Relaxed structures from a DFT study of an interstitial O2 molecule in amorphous In-Ga-Zn oxide (In:Ga:Zn = 1:4:1)

They can include metastable forms and reference structures, such as a clean host or a free molecule. Learned potentials proposed many of the starting structures, and made any amorphous part.

A periodic cell (Ga48In12O104Zn12, charge -2), relaxed in HSE06:
176
Lattice="12.821 0 0 0 12.821 0 0 0 12.821" pbc="T T T"
O 7.777 9.838 0.042
O 5.998 4.996 0.145
O 10.864 1.615 0.188
O 11.796 11.404 0.248
Ga 4.436 1.346 0.253
In 3.845 11.224 0.383
O 6.246 1.914 0.516
O 0.204 7.755 0.533
O 10.471 9.031 0.508
Ga 12.68 1.572 0.592
O 8.692 3.791 0.599
O 1.429 4.878 0.592
O 2.748 7.5 0.565
In 4.48 6.408 0.681
O 6.641 10.393 0.747
O 1.556 10.45 0.781
O 10.471 6.317 0.95
Ga 6.849 3.605 0.972
Zn 7.654 7.299 1.009
O 3.544 2.872 1.134
Ga 7.362 0.605 1.381
Ga 9.081 9.893 1.367
O 3.714 0.159 1.52
O 0.656 0.215 1.553
Ga 11.513 7.807 1.595
Ga 1.522 8.707 1.625
Ga 9.465 5.029 1.777
O 5.836 7.565 1.764
Ga 0.021 11.251 1.82
Zn 10.033 2.223 1.916
O 12.752 2.902 1.955
O 4.356 10.14 2.136
Ga 0.585 4.646 2.226
Ga 6.114 9.367 2.199
O 8.12 8.647 2.353
O 12.655 9.428 2.419
O 8.291 1.737 2.49
Zn 2.299 0.82 2.555
O 8.139 5.983 2.632
O 9.276 11.257 2.58
O 4.16 5.532 2.664
O 6.486 12.532 2.69
O 6.429 3.75 2.781
O 12.556 6.168 2.794
Zn 3.533 3.646 2.937
O 10.376 3.943 2.878
O 11.008 1.064 3.115
Zn 6.179 5.67 3.065
O 2.035 8.1 3.335
O 10.677 8.209 3.262
Ga 12.488 2.023 3.565
O 1.712 4.16 3.561
Ga 7.734 11.528 3.636
O 12.078 11.485 3.643
Zn 5.215 0.672 3.826
Ga 3.858 10.578 3.833
Ga 7.51 2.671 3.857
O 6.572 10.107 3.916
O 3.658 1.893 3.962
In 8.872 7.432 3.956
O 2.01 11.028 4.018
O 1.127 1.053 4.136
In 3.561 6.907 4.149
Ga 11.579 9.664 4.08
Ga 10.491 12.46 4.125
Ga 12.076 6.809 4.42
Ga 10.31 4.215 4.721
O 5.816 6.686 4.676
O 4.128 8.936 4.712
O 10.409 6.112 4.817
O 8.774 12.497 4.811
O 4.444 11.984 4.85
O 6.508 1.639 4.95
O 11.97 3.102 4.978
O 8.573 3.584 5.011
Ga 0.713 12.223 4.985
O 12.538 8.424 5.13
In 1.579 9.313 5.115
Zn 1.123 4.429 5.344
In 6.131 8.798 5.519
O 10.497 10.311 5.495
Ga 2.841 1.573 5.601
O 8.168 8.316 5.643
O 11.616 0.211 5.685
O 2.662 5.88 5.795
O 0.013 5.982 6.141
Ga 6.023 5.887 6.35
O 0.369 10.913 6.27
O 1.877 0.181 6.381
O 2.244 3.169 6.415
O 5.03 4.352 6.426
Ga 11.468 1.956 6.483
Zn 5.718 2.52 6.471
O 10.421 4.281 6.643
Ga 4.843 12.076 6.635
In 8.307 0.416 6.756
O 4.326 1.139 6.791
O 2.379 8.415 6.792
O 9.701 1.891 6.896
O 7.674 5.402 6.867
Ga 11.366 11.451 6.942
O 6.65 12.105 6.928
Ga 8.7 3.551 6.998
In 9.677 9.01 6.974
O 5.101 10.037 6.985
Ga 3.368 4.549 7.154
Ga 11.239 5.79 7.183
Ga 1.421 6.877 7.226
O 5.396 7.409 7.172
O 7.269 2.416 7.637
Ga 4.043 8.578 7.567
O 12.598 2.559 7.75
O 9.964 7.022 7.746
O 9.656 11.926 7.723
Ga 1.243 12.344 7.969
O 11.273 9.932 8.147
Zn 1.689 2.54 8.291
O 2.423 5.721 8.316
O 8.226 9.614 8.328
O 12.278 12.617 8.27
Ga 8.518 5.981 8.394
O 0.311 7.794 8.471
In 6.403 10.8 8.585
O 3.602 3.384 8.736
O 4.453 11.902 8.665
Zn 4.229 1.081 8.81
O 11.921 5.263 8.79
O 1.514 10.724 8.821
O 8.74 4.206 8.893
Ga 0.064 9.552 8.926
O 2.179 0.79 9.146
Ga 12.081 3.537 9.286
O 3.752 8.808 9.336
Ga 7.26 3.052 9.437
Ga 9.286 11.28 9.439
O 7.691 6.894 9.736
O 7.6 12.046 9.717
Ga 11.628 0.464 9.849
O 5.665 1.873 9.87
O 1.023 3.537 9.887
Zn 12.32 6.745 9.935
Ga 2.065 5.032 9.995
Ga 8.046 8.683 9.965
In 3.226 10.816 9.995
O 11.109 2.207 10.051
O 6.139 4.417 10.203
O 6.38 9.413 10.182
Ga 4.529 3.363 10.372
O 9.436 9.731 10.601
O 10.312 12.295 10.586
O 8.095 2.161 10.816
Ga 4.889 8.584 10.805
O 12.576 9.866 10.836
O 1.167 6.366 10.864
Ga 1.869 0.944 11.042
O 10.927 7.462 11.008
O 0.126 0.137 11.091
In 6.913 0.442 11.22
O 3.331 4.59 11.319
Ga 6.679 5.848 11.275
O 10.732 4.648 11.359
O 3.508 2.003 11.473
Ga 10.953 9.226 11.546
In 9.811 2.888 11.598
O 5.254 7.013 11.568
O 2.331 11.97 11.56
O 3.941 9.844 11.696
Ga 0.515 11.263 11.929
Ga 10.032 6.178 11.952
O 5.153 12.652 12.143
O 8.201 6.481 12.209
O 1.136 2.193 12.283
Zn 10.231 12.513 12.535
Ga 2.457 3.458 12.596
Ga 1.356 6.557 12.629
O 8.338 0.034 12.805
